Relaxed structures from a DFT study of the aqueous cleavage of the In-As bond of InCl2(H2O)-AsH2 (a cluster model of InAs) by OH⁻; 3 further explicit waters, hydrolysis

They can include metastable forms and fragments. Learned potentials proposed many of the starting structures.

The reactants' complex (1 As, 2 Cl, 11 H, 1 In and 5 O atoms, charge -1, singlet), relaxed in B3LYP-D4 in a continuum of water:
20
pbc="F F F"
O -2.688 0.347 -0.556
In 1.492 -0.8 0.701
Cl 2.581 -1.318 2.86
Cl 3.467 -0.352 -0.763
As -0.286 -2.388 -0.32
O 0.772 1.155 1.056
O -0.419 1.895 -1.26
O 1.14 0.425 -3.004
O -1.707 0.763 1.98
H -2.405 0.438 0.389
H -2.376 -0.536 -0.812
H 0.764 -3.429 -0.7
H -0.561 -3.052 1.028
H 1.401 1.706 1.547
H -1.263 1.408 -1.132
H 0.07 1.721 -0.413
H 1.893 0.171 -2.441
H 0.561 0.952 -2.401
H -1.678 -0.04 2.52
H -0.757 0.934 1.72

The products' complex (1 As, 2 Cl, 11 H, 1 In and 5 O atoms, charge -1, singlet), relaxed in B3LYP-D4 in a continuum of water:
20
pbc="F F F"
O -0.851 -1.415 -0.105
In 1.415 -1.063 0.402
Cl 3.886 -0.642 0.698
Cl 1.087 -2.547 2.313
As -2.418 0.593 2.208
O 0.839 0.923 0.702
O 1.6 -1.851 -1.525
O -0.485 -0.544 -2.674
O -0.073 1.968 -1.567
H -0.97 -1.078 -1.029
H -1.429 -0.87 0.469
H -3.754 0.656 2.936
H -1.597 0.649 3.489
H 1.595 1.427 1.039
H 2.521 -1.772 -1.815
H -2.351 2.096 1.977
H -0.336 0.391 -2.398
H 0.364 -1.001 -2.438
H 0.652 2.462 -1.977
H 0.304 1.616 -0.706

An intermediate (1 As, 2 Cl, 11 H, 1 In and 5 O atoms, charge -1, singlet), relaxed in B3LYP-D4 in a continuum of water:
20
pbc="F F F"
O 0.337 1.116 -2.181
In -1.204 0.585 -0.866
Cl -2.695 -0.246 -2.728
Cl -2.657 2.411 -0.098
As 0.689 1.264 1.17
O 2.507 -0.251 -1.461
O -1.333 -1.236 0.179
O 1.148 -2.371 -0.183
O -1.834 -0.784 2.794
H 0.18 1.882 2.45
H 0.061 0.907 -3.088
H 1.767 2.272 0.849
H 1.555 0.185 1.77
H 2.93 0.295 -0.781
H 1.651 -1.644 -0.613
H -2.012 -1.793 -0.231
H 0.247 -1.988 -0.039
H 1.711 0.283 -1.754
H -1.394 0.059 2.983
H -1.652 -0.946 1.828
